Relaxed structures: I-42m Zr3GeO8(001) on I4/mmm CaO2(001)

2 cells of Zr3GeO8(001) on 5 of CaO2(001), with [110] along [120]; the film is strained by +3.3% and +3.3% in the plane and −1.8% along its normal. The learned potential PET-MAD placed the film on the substrate, for up to three pairs of terminations. DFT then relaxed up to 6 Å on each side of the interface, with the rest of the substrate held and the rest of the film rigid, and the same atoms of each slab alone.

The interface (30 Ca, 8 Ge, 124 O and 24 Zr atoms), relaxed in r2SCAN+rVV10:
186
Lattice="3.2731 6.5462 0 -6.5462 3.2731 0 0 0 53.76" pbc="T T F"
O -3.276 3.264 6.799
O -0.002 3.264 6.799
O -3.276 6.537 6.799
O -0.003 6.537 6.799
O -3.276 9.81 6.799
Ca -1.639 1.629 7.621
Ca -4.912 4.902 7.621
Ca -1.639 4.902 7.621
Ca 1.634 4.902 7.621
Ca -1.639 8.175 7.621
O -3.273 3.267 8.308
O 0 3.267 8.308
O -3.273 6.54 8.308
O 0 6.54 8.308
O -3.273 9.813 8.308
O -1.651 1.641 10.161
O -4.924 4.914 10.161
O -1.651 4.914 10.161
O 1.622 4.914 10.161
O -1.651 8.188 10.161
Ca -3.283 3.274 10.922
Ca -0.01 3.274 10.922
Ca -3.283 6.547 10.922
Ca -0.01 6.547 10.922
Ca 3.264 6.547 10.922
O -1.637 1.637 11.658
O -4.91 4.91 11.658
O -1.637 4.91 11.658
O 1.637 4.91 11.658
O -1.637 8.183 11.658
O 0 0 13.472
O -3.273 3.273 13.472
O 0 3.273 13.472
O -3.273 6.546 13.472
O 0 6.546 13.472
Ca -1.637 1.637 14.223
Ca -4.91 4.91 14.223
Ca -1.637 4.91 14.223
Ca 1.637 4.91 14.223
Ca -1.637 8.183 14.223
O 0 0 14.975
O -3.273 3.273 14.975
O 0 3.273 14.975
O -3.273 6.546 14.975
O 0 6.546 14.975
O -1.637 1.637 16.788
O -4.91 4.91 16.788
O -1.637 4.91 16.788
O 1.637 4.91 16.788
O -1.637 8.183 16.788
Ca 0 0 17.54
Ca -3.273 3.273 17.54
Ca 0 3.273 17.54
Ca -3.273 6.546 17.54
Ca 0 6.546 17.54
O -1.637 1.637 18.292
O -4.91 4.91 18.292
O -1.637 4.91 18.292
O 1.637 4.91 18.292
O -1.637 8.183 18.292
O 0 0 20.105
O -3.273 3.273 20.105
O 0 3.273 20.105
O -3.273 6.546 20.105
O 0 6.546 20.105
Ca -1.66 1.635 20.681
Ca -1.613 4.895 20.655
Ca -4.928 4.899 20.893
Ca 1.579 4.897 20.99
Ca -1.587 8.19 20.991
O -0.076 3.236 21.601
O -3.229 3.321 21.607
O -3.167 6.465 21.596
O -0.007 6.541 21.606
O 3.208 6.574 21.594
O 1.822 4.933 23.32
O -5.336 5.174 23.433
O -1.316 8.513 23.42
Ca -3.396 6.46 23.889
Ca -3.191 9.714 23.962
O -1.73 4.795 24.572
O -4.836 4.785 24.793
O 1.628 4.772 24.782
O -1.756 7.995 24.759
O -1.599 1.346 25.009
Ca -3.302 3.075 25.01
Ca 0.016 3.087 24.964
Ca -0.131 6.301 25.394
O -1.596 4.565 26.058
O -2.192 1.402 26.368
O 0.112 2.401 27.178
O -3.839 3.585 27.211
O -1.741 7.107 27.195
O 1.16 5.367 27.252
Ge -1.179 8.644 27.947
Ge 0.616 3.865 28.009
Zr -2.644 5.369 28.048
Zr -1.141 0.653 28.096
O -2.678 9.266 28.733
O -0.946 4.397 28.808
O -3.004 1.513 28.9
O -4.502 6.496 28.915
O -0.437 1.889 29.727
O -3.372 4.279 29.723
O -2.056 6.744 29.738
O 1.514 5.955 29.755
Zr -3.455 8.062 30.519
Zr -1.813 3.186 30.588
Zr -5.095 4.928 30.642
Zr -0.205 6.576 30.663
O -3.15 1.871 31.523
O -5.674 3.084 31.453
O 1.746 3.492 31.506
O -0.78 4.721 31.497
O -0.5 2.257 32.268
O -3.564 4.427 32.284
O 1.331 6.061 32.308
O -2.142 7.173 32.266
Ge -1.187 0.879 33.172
Zr -4.46 2.515 33.173
Zr 0.45 4.152 33.173
Ge -2.824 5.789 33.172
O -2.579 1.543 34.097
O -6.346 3.481 34.097
O -1.436 5.117 34.097
O -4.216 6.453 34.097
O -0.19 2.884 34.809
O -3.824 3.776 34.81
O 1.086 5.413 34.81
O -1.827 7.794 34.809
Zr -2.004 3.336 35.738
Zr -5.278 4.973 35.738
Zr -0.368 6.609 35.738
Zr -3.641 8.246 35.738
O 0.077 0.243 36.667
O -2.453 1.52 36.667
O -1.56 5.153 36.667
O -4.089 6.43 36.667
O -0.221 2.764 37.38
O -3.793 3.908 37.381
O 1.117 5.544 37.381
O -1.857 7.674 37.38
Zr -1.187 0.878 38.303
Ge -4.46 2.516 38.303
Ge 0.45 4.152 38.303
Zr -2.823 5.788 38.303
O -3.073 1.844 39.228
O -5.852 3.18 39.227
O -0.943 4.816 39.227
O -4.709 6.754 39.228
O -0.55 2.14 39.941
O -3.464 4.521 39.94
O 1.446 6.157 39.94
O -2.187 7.049 39.941
Zr -2.005 3.336 40.869
Zr -5.278 4.973 40.869
Zr -0.368 6.609 40.869
Zr -3.642 8.246 40.869
O -3.197 1.88 41.798
O -5.726 3.156 41.798
O 1.713 3.516 41.798
O -0.816 4.793 41.798
O -0.497 2.286 42.532
O -3.515 4.387 42.529
O 1.395 6.024 42.529
O -2.134 7.196 42.532
Ge -1.188 0.881 43.419
Ge -2.825 5.79 43.419
Zr -4.46 2.518 43.454
Zr 0.45 4.154 43.454
O -2.58 1.565 44.308
O -6.343 3.465 44.306
O -1.433 5.102 44.306
O -4.216 6.475 44.308
O -0.198 2.861 45.154
O -3.808 3.812 45.152
O 1.101 5.448 45.152
O -1.835 7.771 45.154
Zr -2.001 3.344 45.994
Zr -5.274 4.979 45.988
Zr -0.364 6.616 45.988
Zr -3.638 8.254 45.994
O -2.721 1.653 46.907
O -6.198 3.394 46.907
O -1.288 5.03 46.907
O -4.358 6.563 46.907

The strained slab of I-42m Zr3GeO8(001) alone (8 Ge, 64 O and 24 Zr atoms), relaxed in r2SCAN+rVV10:
96
Lattice="3.2731 6.5462 0 -6.5462 3.2731 0 0 0 33.6" pbc="T T F"
O 0.027 2.898 6.987
O -3.343 4.262 6.951
O 1.567 5.898 6.951
O -1.609 7.808 6.987
Ge -4.12 2.761 7.597
Ge 0.79 4.397 7.597
Zr -0.864 1.083 7.879
Zr -2.501 5.992 7.879
O -2.708 2.071 8.544
O -5.506 3.545 8.502
O -0.597 5.182 8.502
O -4.344 6.981 8.544
O -0.314 2.253 9.536
O -3.155 4.694 9.526
O 1.755 6.331 9.526
O -1.95 7.163 9.536
Zr -5.039 4.899 10.321
Zr -0.129 6.535 10.321
Zr -1.896 3.247 10.392
Zr -3.533 8.157 10.392
O -3.168 1.865 11.233
O -5.655 3.162 11.239
O 1.742 3.502 11.233
O -0.745 4.798 11.239
O -3.503 4.391 12.028
O 1.406 6.028 12.028
O -0.583 2.312 12.065
O -2.22 7.222 12.065
Ge -1.194 0.875 12.928
Zr -4.467 2.51 12.928
Zr 0.443 4.147 12.928
Ge -2.831 5.785 12.928
O -2.586 1.539 13.852
O -6.353 3.476 13.852
O -1.443 5.113 13.852
O -4.223 6.448 13.852
O -0.197 2.88 14.564
O -3.831 3.772 14.565
O 1.079 5.408 14.565
O -1.834 7.789 14.564
Zr -2.011 3.332 15.493
Zr -5.285 4.968 15.493
Zr -0.375 6.605 15.493
Zr -3.648 8.242 15.493
O 0.07 0.238 16.422
O -2.46 1.515 16.422
O -1.567 5.148 16.422
O -4.096 6.425 16.422
O -0.228 2.759 17.135
O -3.8 3.903 17.137
O 1.11 5.54 17.137
O -1.864 7.669 17.135
Zr -1.194 0.874 18.058
Ge -4.467 2.511 18.058
Ge 0.443 4.148 18.058
Zr -2.83 5.784 18.058
O -3.079 1.84 18.983
O -5.859 3.175 18.982
O -0.95 4.812 18.982
O -4.716 6.749 18.983
O -0.557 2.135 19.696
O -3.47 4.516 19.695
O 1.439 6.153 19.695
O -2.194 7.045 19.696
Zr -2.012 3.332 20.624
Zr -5.284 4.968 20.624
Zr -0.375 6.605 20.624
Zr -3.648 8.241 20.624
O -3.203 1.875 21.553
O -5.733 3.152 21.553
O 1.706 3.511 21.553
O -0.823 4.788 21.553
O -0.504 2.281 22.287
O -3.522 4.383 22.284
O 1.388 6.019 22.284
O -2.141 7.191 22.287
Ge -1.195 0.876 23.174
Zr -4.467 2.513 23.209
Zr 0.443 4.149 23.209
Ge -2.832 5.786 23.174
O -2.587 1.56 24.063
O -6.35 3.461 24.061
O -1.44 5.097 24.061
O -4.223 6.47 24.063
O -0.205 2.857 24.909
O -3.815 3.807 24.907
O 1.094 5.444 24.907
O -1.842 7.766 24.909
Zr -2.008 3.339 25.75
Zr -5.28 4.975 25.743
Zr -0.371 6.611 25.743
Zr -3.645 8.249 25.75
O -2.728 1.649 26.662
O -6.205 3.389 26.662
O -1.295 5.026 26.662
O -4.365 6.558 26.662

The interface (30 Ca, 8 Ge, 124 O and 24 Zr atoms), relaxed in r2SCAN+rVV10:
186
Lattice="3.2731 6.5462 0 -6.5462 3.2731 0 0 0 53.76" pbc="T T F"
O -3.276 3.264 6.796
O -0.002 3.264 6.796
O -3.276 6.537 6.796
O -0.003 6.537 6.796
O -3.276 9.81 6.796
Ca -1.639 1.629 7.618
Ca -4.912 4.902 7.618
Ca -1.639 4.902 7.618
Ca 1.634 4.902 7.618
Ca -1.639 8.175 7.618
O -3.273 3.267 8.305
O 0 3.267 8.305
O -3.273 6.54 8.305
O 0 6.54 8.305
O -3.273 9.813 8.305
O -1.651 1.641 10.158
O -4.924 4.914 10.158
O -1.651 4.914 10.158
O 1.622 4.914 10.158
O -1.651 8.188 10.158
Ca -3.283 3.274 10.919
Ca -0.01 3.274 10.919
Ca -3.283 6.547 10.919
Ca -0.01 6.547 10.919
Ca 3.264 6.547 10.919
O -1.637 1.637 11.655
O -4.91 4.91 11.655
O -1.637 4.91 11.655
O 1.637 4.91 11.655
O -1.637 8.183 11.655
O 0 0 13.469
O -3.273 3.273 13.469
O 0 3.273 13.469
O -3.273 6.546 13.469
O 0 6.546 13.469
Ca -1.637 1.637 14.22
Ca -4.91 4.91 14.22
Ca -1.637 4.91 14.22
Ca 1.637 4.91 14.22
Ca -1.637 8.183 14.22
O 0 0 14.972
O -3.273 3.273 14.972
O 0 3.273 14.972
O -3.273 6.546 14.972
O 0 6.546 14.972
O -1.637 1.637 16.786
O -4.91 4.91 16.786
O -1.637 4.91 16.786
O 1.637 4.91 16.786
O -1.637 8.183 16.786
Ca 0 0 17.537
Ca -3.273 3.273 17.537
Ca 0 3.273 17.537
Ca -3.273 6.546 17.537
Ca 0 6.546 17.537
O -1.637 1.637 18.289
O -4.91 4.91 18.289
O -1.637 4.91 18.289
O 1.637 4.91 18.289
O -1.637 8.183 18.289
O 0 0 20.102
O -3.273 3.273 20.102
O 0 3.273 20.102
O -3.273 6.546 20.102
O 0 6.546 20.102
Ca -4.912 4.932 20.674
Ca -1.651 4.888 20.651
Ca -1.644 8.198 20.908
Ca -1.65 1.696 21.002
Ca 1.642 4.864 20.976
O 0.022 0.07 21.591
O 0.002 3.277 21.603
O -3.301 3.363 21.598
O -0.072 6.437 21.593
O -3.233 6.508 21.607
O -1.628 1.486 23.358
O 1.926 4.649 23.437
O -1.37 8.565 23.363
Ca -0.039 6.602 23.895
Ca 3.193 6.479 23.952
O -1.701 4.925 24.563
O -1.733 8.079 24.73
O -1.744 1.588 24.838
O 1.497 5.021 24.826
Ca -3.42 3.213 24.861
O -5.139 4.883 24.907
Ca -3.418 6.554 24.912
Ca -0.178 3.346 25.441
O -2.045 4.746 26.021
O -4.921 5.416 26.285
O -4.123 2.988 27.115
O -2.81 7.15 27.114
O 0.391 4.975 27.194
O -0.84 1.922 27.251
Zr -5.623 4.137 27.947
Zr -1.307 6.01 27.92
Zr 2.039 4.365 28.149
Zr -2.467 2.511 28.203
O -2.199 4.497 28.898
O -4.77 5.674 28.932
O 2.732 6.146 28.862
O 0.107 7.254 28.883
O -4.417 3.187 29.716
O -2.544 6.965 29.718
O 0.652 4.742 29.834
O -1.071 2.127 29.868
Zr -3.477 5.089 30.619
Zr 1.431 6.704 30.605
Ge -1.843 8.345 30.618
Ge -0.202 3.441 30.698
O -1.567 4.223 31.548
O -0.455 7.647 31.516
O -3.229 9.056 31.51
O 1.161 2.67 31.559
O -1.222 1.416 32.303
O -4.091 3.803 32.261
O 0.807 5.455 32.291
O -2.863 6.36 32.263
Zr -2.661 2.623 33.194
Zr -5.934 4.259 33.194
Zr -1.025 5.896 33.194
Zr -4.298 7.533 33.194
O 1.064 2.811 34.123
O -1.475 4.069 34.123
O -0.572 7.721 34.123
O -3.112 8.978 34.123
O -1.131 1.536 34.837
O -4.19 3.707 34.835
O 0.72 5.343 34.835
O -2.768 6.445 34.837
Zr -0.209 3.439 35.759
Ge -3.481 5.076 35.758
Ge 1.429 6.713 35.758
Zr -1.845 8.349 35.759
O -2.115 4.361 36.683
O -4.851 5.783 36.683
O 2.795 5.997 36.683
O 0.059 7.42 36.683
O -0.838 2.167 37.395
O -4.491 3.068 37.396
O 0.419 4.705 37.396
O -2.475 7.076 37.395
Zr -2.661 2.623 38.324
Zr -5.934 4.26 38.324
Zr -1.025 5.896 38.324
Zr -4.298 7.532 38.324
O -2.209 4.448 39.253
O -4.748 5.705 39.253
O 2.701 6.084 39.253
O 0.162 7.342 39.253
O -0.916 2.07 39.965
O -4.404 3.172 39.967
O 0.505 4.809 39.967
O -2.553 6.98 39.965
Ge -0.208 3.439 40.889
Zr -3.482 5.076 40.889
Zr 1.428 6.712 40.889
Ge -1.844 8.349 40.889
O 1.159 2.724 41.813
O -1.578 4.146 41.814
O -0.478 7.634 41.813
O -3.214 9.056 41.814
O -1.192 1.445 42.578
O -4.057 3.846 42.579
O 0.853 5.482 42.579
O -2.829 6.354 42.578
Zr -2.561 2.759 43.49
Zr -5.916 4.333 43.45
Zr -1.006 5.97 43.45
Zr -4.197 7.669 43.49
O 1.306 2.802 44.316
O -1.171 4.06 44.303
O -0.331 7.712 44.316
O -2.808 8.969 44.303
O -0.735 1.513 45.293
O -3.748 3.566 45.321
O 1.162 5.202 45.321
O -2.371 6.423 45.293
Zr 0.128 3.41 45.947
Zr -1.508 8.319 45.947
Ge -3.104 5.022 46.236
Ge 1.806 6.659 46.236
O -1.585 4.28 46.882
O -4.605 5.763 46.863
O 0.305 7.399 46.863
O -3.222 9.189 46.882

The strained slab of I-42m Zr3GeO8(001) alone (8 Ge, 64 O and 24 Zr atoms), relaxed in r2SCAN+rVV10:
96
Lattice="3.2731 6.5462 0 -6.5462 3.2731 0 0 0 33.6" pbc="T T F"
O -4.128 3.214 6.949
O -2.828 6.999 6.949
O -0.718 1.853 6.951
O 0.309 5.088 6.951
Zr -2.365 2.571 7.843
Zr -5.691 4.101 7.841
Zr 1.956 4.369 7.843
Zr -1.265 6.113 7.841
O -2.182 4.487 8.672
O -4.773 5.727 8.672
O 2.707 6.08 8.672
O 0.158 7.406 8.672
O -0.987 2.129 9.57
O -4.505 3.261 9.567
O 0.578 4.811 9.569
O -2.45 6.952 9.567
Ge -0.204 3.47 10.45
Zr -3.478 5.105 10.386
Zr 1.432 6.741 10.386
Ge -1.84 8.379 10.449
O 1.177 2.734 11.319
O -1.584 4.206 11.319
O -0.428 7.706 11.319
O -3.252 9.053 11.319
O -1.205 1.453 12.058
O -4.098 3.836 12.058
O 0.796 5.481 12.059
O -2.858 6.371 12.057
Zr -2.663 2.643 12.974
Zr -5.936 4.279 12.974
Zr -1.026 5.916 12.974
Zr -4.299 7.553 12.974
O 1.063 2.831 13.903
O -1.476 4.088 13.903
O -0.574 7.741 13.903
O -3.113 8.998 13.903
O -1.133 1.555 14.617
O -4.191 3.727 14.615
O 0.719 5.363 14.615
O -2.769 6.465 14.617
Zr -0.21 3.459 15.539
Ge -3.482 5.096 15.539
Ge 1.427 6.733 15.539
Zr -1.847 8.369 15.539
O -2.116 4.38 16.463
O -4.852 5.803 16.463
O 2.794 6.017 16.463
O 0.057 7.439 16.463
O -0.84 2.187 17.175
O -4.493 3.088 17.177
O 0.417 4.725 17.177
O -2.476 7.096 17.175
Zr -2.663 2.643 18.105
Zr -5.936 4.28 18.105
Zr -1.026 5.916 18.105
Zr -4.299 7.552 18.105
O -2.21 4.468 19.034
O -4.75 5.725 19.034
O 2.699 6.104 19.034
O 0.16 7.362 19.034
O -0.918 2.09 19.746
O -4.406 3.192 19.748
O 0.504 4.829 19.748
O -2.554 7 19.746
Ge -0.209 3.459 20.669
Zr -3.483 5.096 20.67
Zr 1.426 6.732 20.67
Ge -1.846 8.369 20.669
O 1.157 2.744 21.594
O -1.579 4.166 21.594
O -0.479 7.654 21.594
O -3.216 9.076 21.594
O -1.193 1.465 22.359
O -4.059 3.866 22.359
O 0.851 5.502 22.359
O -2.83 6.374 22.359
Zr -5.918 4.353 23.23
Zr -1.008 5.99 23.23
Zr -2.562 2.779 23.27
Zr -4.199 7.689 23.27
O 1.304 2.822 24.096
O -1.173 4.08 24.084
O -0.333 7.732 24.096
O -2.809 8.989 24.084
O -0.736 1.533 25.073
O -3.749 3.585 25.101
O 1.16 5.222 25.101
O -2.373 6.442 25.073
Zr 0.127 3.43 25.727
Zr -1.51 8.339 25.727
Ge -3.105 5.042 26.016
Ge 1.804 6.679 26.016
O -4.606 5.782 26.643
O 0.303 7.419 26.643
O -1.587 4.3 26.662
O -3.223 9.209 26.662
